Relaxed surfaces of GeAsMo2 (P-6m2)

Miller indices refer to the conventional cell with roughly a = 3.3 Å, c = 6.8 Å. A slab's termination, or an adsorbate's site, needn't be the most stable one. Unless it was free, the lattice is the bulk crystal's, which may come from another functional.

A (10-12) slab (14 As, 14 Ge and 28 Mo atoms), relaxed in r2SCAN with the first 24 atoms held:
56
Lattice="6.5819 0 0 0 8.8893 0 0 0 28.0815" pbc="T T F"
Mo 0 4.124 11.694
Mo 3.291 4.124 11.694
Mo 1.645 8.533 11.664
Mo 4.936 8.533 11.664
Ge 0 1.579 12.044
Ge 3.291 1.579 12.044
As 1.645 6.024 12.044
As 4.936 6.024 12.044
Mo 1.645 2.297 13.881
Mo 4.936 2.297 13.881
Mo 0 6.705 13.851
Mo 3.291 6.705 13.851
As 0 4.196 14.231
As 3.291 4.196 14.231
Ge 1.645 8.641 14.231
Ge 4.936 8.641 14.231
Mo 1.645 4.878 16.038
Mo 4.936 4.878 16.038
Mo 0 0.469 16.068
Mo 3.291 0.469 16.068
As 1.645 2.369 16.418
As 4.936 2.369 16.418
Ge 0 6.813 16.418
Ge 3.291 6.813 16.418
Ge 6.388 5.537 7.188
As 1.763 1.08 7.253
As 4.961 0.717 7.462
Mo 5.33 3.236 7.522
Mo 1.169 3.403 7.525
Ge 3.313 5.129 7.46
Mo 2.908 7.702 7.522
Mo 0.441 7.843 7.542
Mo 3.268 1.38 9.425
Mo 0.045 1.458 9.382
Mo 1.598 5.942 9.393
Mo 4.956 5.89 9.474
Ge 4.911 3.339 9.925
Ge 1.673 3.37 9.911
As 3.305 7.785 9.903
As 6.561 7.817 9.902
Mo 0 3.036 18.243
Mo 3.291 3.036 18.241
Mo 1.645 7.521 18.303
Mo 4.937 7.521 18.3
As 0 0.534 18.628
As 3.291 0.534 18.629
Ge 1.645 4.969 18.629
Ge 4.936 4.969 18.63
Mo 1.645 1.44 20.252
Mo 4.937 1.441 20.251
Mo 0.001 5.957 20.281
Mo 3.29 5.956 20.281
Ge 0.001 3.376 20.867
Ge 3.289 3.375 20.865
As 1.645 7.768 20.927
As 4.936 7.768 20.925

A (11-22) slab (16 As, 16 Ge and 32 Mo atoms), relaxed in r2SCAN with the first 24 atoms held:
64
Lattice="9.4789 0 0 2.6235 9.1086 0 0 0 25.7053" pbc="T T F"
Ge 3.766 2.834 11.005
As 8.505 2.834 11.005
As 5.078 7.389 11.005
Ge 9.817 7.389 11.005
Mo 1.379 2.227 11.736
Mo 7.431 6.781 11.736
Mo 6.153 2.253 11.757
Mo 2.725 6.807 11.757
As 0.169 0.127 12.487
Ge 4.909 0.127 12.487
Ge 1.481 4.682 12.487
As 6.22 4.682 12.487
Mo 3.868 4.1 13.239
Mo 8.573 4.074 13.218
Mo 5.145 8.629 13.218
Mo 9.919 8.654 13.239
Ge 2.623 1.975 13.969
As 7.363 1.975 13.969
As 3.935 6.529 13.969
Ge 8.675 6.529 13.969
Mo 5.01 1.393 14.721
Mo 9.716 1.367 14.7
Mo 6.288 5.922 14.7
Mo 11.061 5.947 14.721
Ge 4.275 2.733 6.92
As 5.608 7.337 7.051
Ge 11.371 8.996 7.574
As 10.043 4.271 7.743
Mo 4.668 5.092 7.807
Mo 3.821 0.427 7.924
Ge 6.305 0.108 8.385
As 7.018 4.618 8.431
Mo 9.893 6.847 8.444
Mo 8.364 2.423 8.471
Mo 2.656 3.111 8.812
Mo 3.847 7.736 8.833
Mo 7.536 6.959 9.078
Mo 5.888 2.449 9.171
As 1.249 1.079 9.289
Ge 2.594 5.616 9.371
Mo 4.982 4.974 10.23
Mo 3.577 0.441 10.265
Mo 8.429 0.442 10.272
Mo 9.754 4.943 10.272
As 5.098 3.819 15.428
Ge 9.859 3.823 15.406
Ge 6.435 8.371 15.406
As 11.151 8.379 15.435
Mo 7.479 3.258 16.138
Mo 4.049 7.814 16.13
Mo 2.755 3.281 16.203
Mo 8.81 7.837 16.213
Ge 1.478 1.151 16.992
As 6.218 1.212 17.019
Ge 7.53 5.703 16.992
As 2.792 5.768 17.021
Mo 8.543 0.556 17.523
Mo 3.892 0.69 17.505
Mo 5.114 5.102 17.515
Mo 9.947 5.248 17.509
Ge 9.336 2.906 18.149
Ge 5.91 7.455 18.144
As 4.256 2.972 18.44
As 10.299 7.53 18.443

A (10-10) slab (6 As, 6 Ge and 12 Mo atoms), relaxed in r2SCAN with the first 8 atoms held:
24
Lattice="3.2909 0 0 0 6.8212 0 0 0 29.7802" pbc="T T F"
Ge 0 0 12.99
As 0 3.411 12.99
Mo 1.645 1.729 13.94
Mo 1.645 5.092 13.94
Ge 1.645 0 15.84
As 1.645 3.411 15.84
Mo 0 1.729 16.79
Mo 0 5.092 16.79
As 0 3.411 7.084
Ge 0 0 7.548
Mo 1.645 1.789 8.285
Mo 1.645 5.032 8.285
Ge 1.645 0 10.146
As 1.645 3.411 10.162
Mo 0 1.732 11.074
Mo 0 5.09 11.074
Ge 0 0 18.707
As 0 3.411 18.697
Mo 1.645 1.742 19.66
Mo 1.645 5.079 19.66
Ge 1.645 0 21.585
As 1.645 3.411 21.618
Mo 0 1.729 22.23
Mo 0 5.092 22.23

A (10-11) slab (6 As, 6 Ge and 12 Mo atoms), relaxed in r2SCAN with the first 8 atoms held:
24
Lattice="3.2909 0 0 1.6455 7.3926 0 0 0 29.2717" pbc="T T F"
Ge 1.645 5.195 12.549
Mo 3.291 3.234 12.76
As 3.291 0.949 13.864
Mo 3.291 6.424 14.093
Ge 3.291 4.096 15.179
Mo 1.645 2.135 15.389
As 3.291 7.243 16.494
Mo 1.645 5.325 16.722
Ge 1.645 7.262 7.427
Mo 3.291 5.466 7.688
As 3.291 3.118 8.389
Mo 1.645 1.208 8.879
Ge 3.291 6.265 10
Mo 1.645 4.296 10.11
As 1.645 2.066 11.222
Mo 3.291 0.153 11.464
Ge 1.645 2.99 17.842
Mo 3.291 1.039 18.033
As 1.645 6.15 19.094
Mo 3.291 4.195 19.521
Mo 3.291 7.318 20.503
Ge 3.291 1.772 20.615
Mo 1.645 3.517 21.43
As 3.291 5.355 22.066

A (20-23) slab (18 As, 18 Ge and 36 Mo atoms), relaxed in r2SCAN with the first 28 atoms held:
72
Lattice="6.5819 0 0 1.6455 16.1002 0 0 0 24.9567" pbc="T T F"
As 1.645 15.963 10.422
As 4.936 15.963 10.422
Mo 1.645 9.59 10.912
Mo 4.936 9.59 10.912
Ge 3.291 11.56 11.026
Ge 6.582 11.56 11.026
Mo 3.291 5.227 11.541
Mo 6.582 5.227 11.541
As 1.645 7.156 11.629
As 4.936 7.156 11.629
Mo 1.645 0.783 12.12
Mo 4.936 0.783 12.12
Ge 3.291 2.753 12.233
Ge 6.582 2.753 12.233
Mo 1.645 12.52 12.749
Mo 4.936 12.52 12.749
As 3.291 14.45 12.837
As 6.582 14.45 12.837
Mo 3.291 8.077 13.327
Mo 6.582 8.077 13.327
Ge 1.645 10.046 13.441
Ge 4.936 10.046 13.441
Mo 1.645 3.713 13.956
Mo 4.936 3.713 13.956
As 3.291 5.643 14.044
As 6.582 5.643 14.044
Mo 1.645 15.37 14.535
Mo 4.936 15.37 14.535
Ge 6.464 6.157 7.293
Mo 5.326 3.797 7.508
Mo 1.198 4.025 7.472
As 1.602 1.647 7.554
Ge 3.338 5.422 7.589
As 4.943 1.303 7.779
Ge 4.989 13.29 8.141
Mo 2.074 15.49 8.092
Mo 4.52 15.666 8.07
Ge 1.644 12.937 8.384
Mo 3.724 11.097 8.681
Mo 6.167 11.107 8.678
As 3.262 8.682 8.99
As 6.585 8.695 9.04
Mo 1.621 6.708 9.14
Mo 4.913 6.695 9.184
Mo 6.601 2.266 9.622
Mo 3.248 2.253 9.657
Ge 1.646 4.232 9.884
Ge 4.926 4.193 9.904
Mo 3.308 14.029 10.264
Mo 6.555 14.009 10.297
Ge 4.939 1.232 14.648
Ge 1.646 1.233 14.653
Mo 3.312 11.001 15.3
Mo 6.597 11.014 15.276
As 1.648 12.985 15.262
As 4.943 12.989 15.266
Mo 1.64 6.621 15.593
Mo 4.933 6.619 15.595
Ge 3.281 8.425 16.04
Ge 6.572 8.443 16.011
Mo 3.292 2.423 16.14
Mo 6.584 2.424 16.142
As 1.647 4.273 16.59
As 4.938 4.273 16.59
Mo 3.292 14.093 16.736
Mo 6.587 14.109 16.738
Mo 1.633 10.073 17.086
Mo 4.911 10.071 17.085
Ge 1.664 16.089 17.11
Ge 4.931 16.087 17.11
As 6.568 11.824 17.94
As 3.277 11.819 17.972

A (11-21) slab (7 As, 7 Ge and 14 Mo atoms), relaxed in r2SCAN with the first 10 atoms held:
28
Lattice="5.7001 0 0 2.85 7.0168 0 0 0 25.3717" pbc="T T F"
Mo 1.9 0.909 10.895
As 5.7 2.544 11.289
Mo 1.9 4.179 11.683
Ge 5.7 5.859 12.089
Mo 4.75 0.523 12.494
As 2.85 2.158 12.889
Mo 4.75 3.793 13.283
Ge 2.85 5.473 13.688
Mo 1.9 0.137 14.094
As 5.7 1.772 14.488
Ge 3.289 6.398 7.549
As 5.48 3.558 7.703
Mo 1.409 1.638 8.099
Mo 7.447 4.782 8.642
Ge 5.707 6.651 8.826
Mo 4.934 1.309 9.251
As 2.908 2.901 9.666
Mo 4.749 4.579 10.045
Ge 2.835 6.217 10.504
Mo 1.883 3.383 14.947
Ge 5.71 5.101 15.376
Mo 7.797 6.765 15.782
As 2.909 1.28 16.147
Mo 4.736 3.005 16.467
Mo 4.162 6.496 16.964
Mo 1.287 2.571 17.448
Ge 2.756 4.542 17.502
As 5.256 1.003 18.291

A (21-30) slab (20 As, 20 Ge and 40 Mo atoms), relaxed in r2SCAN with the first 28 atoms held:
80
Lattice="6.8212 0 0 0 17.4141 0 0 0 25.3522" pbc="T T F"
Mo 1.729 7.463 10.881
Mo 5.092 7.463 10.881
Mo 1.729 16.17 10.881
Mo 5.092 16.17 10.881
Ge 0 3.732 11.599
As 3.411 3.732 11.599
Ge 0 12.439 11.599
As 3.411 12.439 11.599
Mo 1.729 1.866 11.958
Mo 5.092 1.866 11.958
Mo 1.729 10.573 11.958
Mo 5.092 10.573 11.958
Ge 0 6.841 12.676
As 3.411 6.841 12.676
Ge 0 15.548 12.676
As 3.411 15.548 12.676
Mo 1.729 4.975 13.035
Mo 5.092 4.975 13.035
Mo 1.729 13.682 13.035
Mo 5.092 13.682 13.035
Ge 0 1.244 13.753
As 3.411 1.244 13.753
Ge 0 9.951 13.753
As 3.411 9.951 13.753
Mo 1.729 8.085 14.112
Mo 5.092 8.085 14.112
Mo 1.729 16.792 14.112
Mo 5.092 16.792 14.112
As 3.411 0.272 6.606
Ge 0 9.516 6.948
Mo 1.727 16.433 7.998
Mo 5.094 16.433 7.998
As 3.411 3.36 8.076
Mo 1.618 7.85 8.111
Mo 5.203 7.85 8.111
As 3.411 12.05 8.067
Ge 0 2.937 8.631
Ge 0 11.731 8.557
Mo 1.921 1.216 8.774
Mo 4.901 1.216 8.774
Mo 1.921 10.054 8.844
Mo 4.9 10.054 8.844
As 3.411 6.304 9.213
Ge 0 6.241 9.313
Ge 0 14.942 9.285
As 3.411 15.027 9.283
Mo 1.752 4.401 9.813
Mo 5.069 4.401 9.813
Mo 1.756 13.12 9.803
Mo 5.065 13.12 9.803
Ge 0 0.646 10.429
Ge 0 9.332 10.469
As 3.411 0.604 10.634
As 3.411 9.279 10.658
Ge 0 4.399 14.742
As 3.411 4.423 14.825
As 3.411 13.009 14.811
Ge 0 13.1 14.822
Mo 1.718 2.52 15.164
Mo 5.103 2.52 15.164
Mo 1.738 11.136 15.28
Mo 5.083 11.136 15.28
As 3.411 7.462 16.031
Ge 0 16.235 15.956
Ge 0 7.488 16.054
Mo 1.873 14.411 16.072
Mo 4.948 14.411 16.072
Mo 1.691 5.533 16.239
Mo 5.13 5.533 16.239
As 3.411 16.521 16.214
Mo 1.364 0.904 16.808
Mo 5.458 0.904 16.808
Mo 1.788 9.285 16.855
Mo 5.033 9.285 16.855
Ge 0 3.444 17.174
Ge 0 13.337 17.422
As 3.411 2.306 17.48
As 3.411 11.134 17.516
Ge 0 10.878 17.592
As 3.411 4.738 18.006

A (11-23) slab (16 As, 16 Ge and 32 Mo atoms), relaxed in r2SCAN with the first 22 atoms held:
64
Lattice="8.8893 0 0 -3.6551 10.7984 0 0 0 25.2442" pbc="T T F"
Mo 7.17 3.43 10.97
Mo 5.342 8.829 10.97
Ge 5.234 1.772 11.289
Ge 3.407 7.171 11.289
Mo 2.689 1.913 11.608
Mo 0.862 7.312 11.608
As 0.79 0.267 11.956
As -1.038 5.666 11.956
Mo 7.17 0.421 12.303
Mo 5.342 5.82 12.303
Ge 3.407 4.162 12.622
Ge 1.579 9.561 12.622
Mo 0.862 4.304 12.942
Mo -0.966 9.703 12.942
As 7.851 2.658 13.289
As 6.024 8.057 13.289
Mo 5.342 2.811 13.636
Mo 3.515 8.21 13.636
Ge 3.407 1.153 13.955
Ge 1.579 6.552 13.955
Mo 0.862 1.295 14.275
Mo -0.966 6.694 14.275
As 2.462 3.098 7.365
As 0.671 9.275 7.844
Ge 4.606 9.862 7.845
Mo 5.92 0.448 8.086
Mo 3.247 5.309 8.203
Ge 7.167 2.708 8.318
Mo 0.404 3.988 8.417
Ge 5.162 7.44 8.527
Mo -1.855 9.405 8.506
Mo 4.535 2.329 8.921
As 0.73 6.366 8.955
Mo 2.634 7.983 8.971
As 2.507 0.905 9.223
Mo -0.02 1.02 9.651
Ge 5.236 4.731 9.747
Mo -1.707 6.435 9.69
Ge 3.316 10.148 10.1
Mo 0.78 10.333 10.274
Mo 2.576 5.033 10.392
As 0.775 3.224 10.65
As -1.064 8.625 10.653
As 6.027 5.047 14.581
As 4.232 10.453 14.626
Mo 3.492 5.251 15.049
Mo 1.704 10.646 15.016
Ge 1.651 3.473 15.211
Ge -0.224 8.875 15.315
Mo -0.886 3.803 15.541
Mo -2.736 9.183 15.56
As 6.026 2.186 16.002
As 4.272 7.581 16.084
Mo 3.573 2.076 16.302
Mo 1.798 7.541 16.265
Mo 7.921 0.815 16.789
Mo 6.038 6.004 16.768
Ge 1.476 0.487 17.009
Ge -0.42 6.227 16.983
Mo 1.914 5.081 17.115
Mo 0.206 10.548 17.12
As 4.316 4.319 17.506
As 2.594 9.8 17.484
Ge 0.489 2.878 17.659

A (20-21) slab (8 As, 8 Ge and 16 Mo atoms), relaxed in r2SCAN with the first 12 atoms held:
32
Lattice="3.2909 0 0 1.6455 13.9369 0 0 0 25.6278" pbc="T T F"
As 1.645 2.756 10.777
Mo 3.291 0.915 11.363
Ge 1.645 6.094 11.475
Mo 3.291 4.208 12.051
As 1.645 9.433 12.172
Mo 3.291 7.592 12.758
Ge 1.645 12.771 12.87
Mo 3.291 10.885 13.446
As 3.291 2.173 13.567
Mo 1.645 0.332 14.153
Ge 3.291 5.511 14.265
Mo 1.645 3.625 14.841
Ge 1.645 13.872 7.463
As 3.291 3.343 7.813
Mo 3.291 12.143 8.017
Mo 1.645 1.543 8.632
Ge 3.291 6.615 8.865
As 3.291 9.984 9.165
Mo 1.645 4.745 9.292
Mo 1.645 8.168 10.005
Ge 3.291 13.338 10.145
Mo 1.645 11.409 10.643
As 3.291 8.846 14.935
Mo 1.645 6.955 15.603
Ge 3.291 12.252 15.785
Mo 3.291 1.767 16.061
Mo 1.645 10.219 16.174
Mo 3.291 4.899 16.868
Mo 3.291 8.106 17.547
As 1.645 2.929 17.575
Ge 1.645 6.262 18.303
As 1.645 9.836 18.604

A (11-20) slab (21 As, 21 Ge and 42 Mo atoms), relaxed in r2SCAN with the first 36 atoms held:
84
Lattice="6.8212 0 0 0 17.1003 0 0 0 27.7438" pbc="T T F"
Mo 1.729 0.95 12.226
Mo 5.092 0.95 12.226
Ge 0 2.85 12.226
As 3.411 2.85 12.226
Mo 1.729 6.65 12.226
Mo 5.092 6.65 12.226
Ge 0 8.55 12.226
As 3.411 8.55 12.226
Mo 1.729 12.35 12.226
Mo 5.092 12.35 12.226
Ge 0 14.25 12.226
As 3.411 14.25 12.226
Ge 0 0 13.872
As 3.411 0 13.872
Mo 1.729 3.8 13.872
Mo 5.092 3.8 13.872
Ge 0 5.7 13.872
As 3.411 5.7 13.872
Mo 1.729 9.5 13.872
Mo 5.092 9.5 13.872
Ge 0 11.4 13.872
As 3.411 11.4 13.872
Mo 1.729 15.2 13.872
Mo 5.092 15.2 13.872
Mo 1.729 0.95 15.517
Mo 5.092 0.95 15.517
Ge 0 2.85 15.517
As 3.411 2.85 15.517
Mo 1.729 6.65 15.517
Mo 5.092 6.65 15.517
Ge 0 8.55 15.517
As 3.411 8.55 15.517
Mo 1.729 12.35 15.517
Mo 5.092 12.35 15.517
Ge 0 14.25 15.517
As 3.411 14.25 15.517
As 3.411 13.115 7.02
As 3.411 0.04 7.206
Ge 0 16.589 7.827
Mo 2.098 15.061 8.101
Mo 4.723 15.061 8.101
As 3.411 2.934 8.75
Ge 0 13.871 8.842
Mo 1.758 0.946 9.02
Mo 5.064 0.946 9.02
As 3.411 10.208 9.018
Ge 0 2.754 9.107
Mo 2.237 12.533 9.289
Mo 4.584 12.533 9.289
Ge 0 11.675 10.181
As 3.411 5.81 10.384
Mo 1.728 15.21 10.532
Mo 5.093 15.21 10.532
Mo 1.777 3.782 10.619
Mo 5.044 3.782 10.619
As 3.411 17.079 10.625
Ge 0 5.607 10.706
Ge 0 17.097 10.65
Mo 1.811 10.193 10.993
Mo 5.01 10.193 10.993
Mo 1.821 15.898 16.749
Mo 5 15.898 16.749
Ge 0 11.312 17.046
Ge 0 5.711 17.102
As 3.411 5.695 17.13
Mo 1.775 9.49 17.123
Mo 5.046 9.49 17.123
Mo 1.728 3.822 17.212
Mo 5.093 3.822 17.212
As 3.411 11.521 17.36
Ge 0 0.258 17.575
Mo 2.236 1.147 18.448
Mo 4.585 1.147 18.448
Mo 1.755 6.662 18.732
Mo 5.066 6.662 18.732
Ge 0 8.481 18.656
As 3.411 15.925 18.731
Ge 0 2.476 18.897
As 3.411 8.655 18.996
Mo 2.097 3.668 19.64
Mo 4.724 3.668 19.64
Ge 0 5.198 19.919
As 3.411 5.749 20.535
As 3.411 1.723 20.717

A (10-13) slab (21 As, 21 Ge and 42 Mo atoms), relaxed in r2SCAN with the first 36 atoms held:
84
Lattice="9.8728 0 0 1.6455 10.9377 0 0 0 26.2996" pbc="T T F"
As 1.645 8.609 10.845
As 4.936 8.609 10.845
As 8.227 8.609 10.845
Mo 3.291 0.205 10.974
Mo 6.582 0.205 10.974
Mo 9.873 0.205 10.974
Ge 1.645 2.026 11.733
Ge 4.936 2.026 11.733
Ge 8.227 2.026 11.733
Mo 1.645 4.589 11.9
Mo 4.936 4.589 11.9
Mo 8.227 4.589 11.9
As 3.291 6.381 12.622
As 6.582 6.381 12.622
As 9.873 6.381 12.622
Mo 3.291 8.915 12.752
Mo 6.582 8.915 12.752
Mo 9.873 8.915 12.752
Ge 1.645 10.736 13.511
Ge 4.936 10.736 13.511
Ge 8.227 10.736 13.511
Mo 3.291 2.362 13.677
Mo 6.582 2.362 13.677
Mo 9.873 2.362 13.677
As 1.645 4.153 14.4
As 4.936 4.153 14.4
As 8.227 4.153 14.4
Mo 1.645 6.687 14.529
Mo 4.936 6.687 14.529
Mo 8.227 6.687 14.529
Ge 3.291 8.508 15.288
Ge 6.582 8.508 15.288
Ge 9.873 8.508 15.288
Mo 1.645 0.134 15.455
Mo 4.936 0.134 15.455
Mo 8.227 0.134 15.455
As 3.291 3.382 7.431
As 6.582 3.381 7.432
As 9.872 3.382 7.433
Ge 3.29 7.207 7.378
Ge 6.578 7.206 7.385
Ge 9.873 7.206 7.386
Mo 1.647 5.394 8.228
Mo 4.928 5.393 8.227
Mo 8.223 5.396 8.226
Mo 1.647 8.806 8.474
Mo 4.933 8.807 8.475
Mo 8.227 8.804 8.475
As 3.29 10.844 8.86
As 6.581 10.843 8.861
As 9.873 10.842 8.861
Mo 1.645 2.426 9.223
Mo 4.936 2.426 9.222
Mo 8.227 2.426 9.223
Ge 3.29 4.178 9.99
Ge 6.581 4.181 9.987
Ge 9.872 4.18 9.987
Mo 3.293 6.8 10.067
Mo 6.585 6.801 10.073
Mo 9.872 6.801 10.073
As 3.287 1.847 16.218
As 6.576 1.919 16.22
As 9.884 1.915 16.226
Mo 3.289 4.339 16.295
Mo 6.561 4.475 16.305
Mo 9.894 4.476 16.304
Ge 1.795 6.24 17.127
Ge 4.788 6.237 17.128
Ge 8.226 6.272 17.062
Mo 1.629 8.861 17.258
Mo 4.951 8.856 17.255
Mo 8.229 8.86 17.27
Mo 1.68 2.616 17.973
Mo 4.905 2.608 17.961
Mo 8.229 2.558 17.971
As 6.584 10.691 18.08
As 9.872 10.699 18.08
As 3.295 10.621 18.176
Mo 6.538 7.218 18.621
Mo 9.914 7.213 18.621
Mo 3.291 7.591 18.736
Ge 6.602 4.434 18.939
Ge 9.85 4.435 18.935
Ge 3.29 4.519 19.002

A (11-22) slab (16 As, 16 Ge and 32 Mo atoms), relaxed in r2SCAN:
64
Lattice="7.5735 0 0 0 11.4002 0 0 0 26.4361" pbc="T T F"
As 1.733 7.007 7.191
As 3.859 3.557 7.317
Ge 6.911 10.848 7.845
Mo 1.434 9.42 8.152
Mo 5.21 1.318 8.262
Mo 1.768 4.709 8.365
As 2.986 0.108 8.457
Mo 3.867 6.185 8.635
Ge 6.96 3.132 8.681
Ge 6.574 8.356 8.708
Mo 0.761 1.094 9.492
Mo 4.564 9.719 9.503
Mo 0.899 6.798 9.624
Mo 4.569 3.992 9.662
Ge 6.153 5.932 10.14
As 2.296 3.013 10.211
As 2.425 8.67 10.238
Ge 6.114 0.141 10.329
Mo 3.841 1.086 10.859
Mo 0.14 9.6 10.909
Mo 0.104 3.978 11.018
Mo 3.871 6.777 11.079
As 1.632 0.147 11.66
Ge 5.438 8.714 11.696
Ge 5.439 2.961 11.808
As 1.638 5.82 11.794
Mo 3.158 9.659 12.42
Mo 7.01 1.099 12.471
Mo 3.169 3.936 12.478
Mo 6.98 6.797 12.511
Ge 4.7 0.139 13.139
As 0.915 8.712 13.183
As 0.939 3.012 13.254
Ge 4.727 5.839 13.297
Mo 2.447 1.097 13.925
Mo 6.269 3.959 14.016
Mo 2.417 6.8 13.965
Mo 6.258 9.636 13.958
As 0.216 0.12 14.642
Ge 3.988 8.661 14.628
Ge 3.989 3.013 14.74
As 0.221 5.847 14.776
Mo 5.556 1.076 15.357
Mo 1.749 9.678 15.418
Mo 1.713 3.9 15.527
Mo 5.586 6.786 15.578
Ge 3.313 5.841 16.107
As 7.002 2.97 16.198
As 7.131 8.713 16.225
Ge 3.274 0.232 16.297
Mo 0.955 1.098 16.812
Mo 4.858 9.692 16.774
Mo 4.863 4.019 16.933
Mo 1.093 6.794 16.944
Ge 2.853 2.656 17.728
Mo 5.56 0.485 17.801
Ge 2.467 8.832 17.755
As 6.441 5.808 17.979
Mo 0.086 10.409 18.071
Mo 4.217 7.018 18.174
Mo 0.42 3.72 18.284
Ge 2.516 5.148 18.591
As 5.568 9.257 19.119
As 0.12 1.307 19.245

A (21-30) slab (30 As, 30 Ge and 60 Mo atoms), relaxed in r2SCAN with the first 48 atoms held:
120
Lattice="11.0608 0 0 -1.559 16.1088 0 0 0 24.634" pbc="T T F"
Ge 0.49 0.384 10.522
As 9.447 3.068 10.522
Ge 7.344 5.753 10.522
As 5.24 8.438 10.522
Ge 3.137 11.123 10.522
As 1.034 13.808 10.522
Mo 9.015 0.594 10.881
Mo 6.941 3.242 10.881
Mo 4.809 5.963 10.881
Mo 2.735 8.611 10.881
Mo 0.602 11.333 10.881
Mo 9.589 13.981 10.881
Ge 2.937 2.301 11.599
As 0.834 4.986 11.599
Ge 9.792 7.671 11.599
As 7.688 10.356 11.599
Ge 5.585 13.04 11.599
As 3.482 15.725 11.599
Mo 0.403 2.512 11.958
Mo 9.389 5.159 11.958
Mo 7.257 7.881 11.958
Mo 5.182 10.529 11.958
Mo 3.05 13.251 11.958
Mo 0.976 15.899 11.958
As 7.489 1.534 12.676
Ge 5.385 4.219 12.676
As 3.282 6.904 12.676
Ge 1.179 9.589 12.676
As -0.924 12.273 12.676
Ge 8.033 14.958 12.676
Mo 4.983 1.707 13.035
Mo 2.85 4.429 13.035
Mo 0.776 7.077 13.035
Mo 9.705 9.799 13.035
Mo 7.63 12.447 13.035
Mo 5.498 15.169 13.035
Ge 0.979 0.767 13.753
As 9.937 3.452 13.753
Ge 7.833 6.137 13.753
As 5.73 8.822 13.753
Ge 3.627 11.506 13.753
As 1.523 14.191 13.753
Mo 9.505 0.977 14.112
Mo 7.431 3.625 14.112
Mo 5.298 6.347 14.112
Mo 3.224 8.995 14.112
Mo 1.092 11.717 14.112
Mo -0.982 14.364 14.112
Ge 0.802 0.631 6.933
As 9.083 2.787 6.887
Ge 7.665 5.999 6.943
As 4.868 8.152 6.894
Ge 3.459 11.367 6.934
As 0.682 13.534 6.852
As 0.728 4.9 7.943
As 7.585 10.276 7.942
As 3.37 15.641 7.943
Mo 9.572 0.666 8.188
Mo 7.149 3.769 8.203
Mo 5.38 6.037 8.195
Mo 2.94 9.146 8.206
Mo 1.161 11.423 8.169
Mo -1.25 14.499 8.168
Ge 2.459 1.927 8.605
Ge 9.311 7.296 8.608
Ge 5.106 12.671 8.603
Mo 0.005 2.493 8.778
Mo 9.294 4.778 8.778
Mo 6.864 7.877 8.775
Mo 5.083 10.157 8.777
Mo 2.653 13.231 8.777
Mo 0.864 15.516 8.777
As 7.122 1.242 9.212
As 2.916 6.617 9.209
As 9.769 11.984 9.226
Ge 4.851 3.801 9.378
Ge 0.645 9.182 9.371
Ge 7.51 14.541 9.368
Mo 4.599 1.323 9.839
Mo 2.39 4.148 9.844
Mo 0.393 6.698 9.836
Mo 9.246 9.513 9.845
Mo 7.241 12.061 9.84
Mo 5.044 14.888 9.834
As 1.273 5.427 14.919
Ge -0.754 7.932 14.936
As 8.273 10.893 14.937
Ge 6.127 13.501 14.989
As 4.088 16.071 14.975
Mo 3.07 0.306 15.076
Mo 0.999 2.882 15.087
Ge 3.706 2.964 15.097
Mo 7.744 8.358 15.171
Mo 3.522 13.529 15.221
Mo 9.701 5.309 15.343
Mo 5.644 10.85 15.274
Mo 8.625 13.391 15.724
Mo 6.246 2.302 15.752
Mo 3.585 5.811 15.837
Mo 6.682 16.063 15.8
Mo 1.912 7.889 15.854
Mo 0.439 9.944 15.916
Mo 2.868 10.879 16.239
Ge 5.74 4.729 16.315
Mo 5.147 8.018 16.256
As -0.316 12.257 16.408
Mo 0.454 14.766 16.515
Ge 9.083 15.741 16.535
Mo 10.305 2.244 16.684
Mo 8.21 4.226 16.986
Ge 7.396 6.62 17.021
Ge 1.505 1.115 17.163
As 6.93 9.59 17.316
Ge 4.764 12.482 17.373
As 2.156 13.086 17.357
As 7.889 1.761 17.569
As -0.445 4.603 17.666
Mo 4.402 9.874 17.785
As 3.352 7.383 18.055
Ge 1.748 9.404 18.192
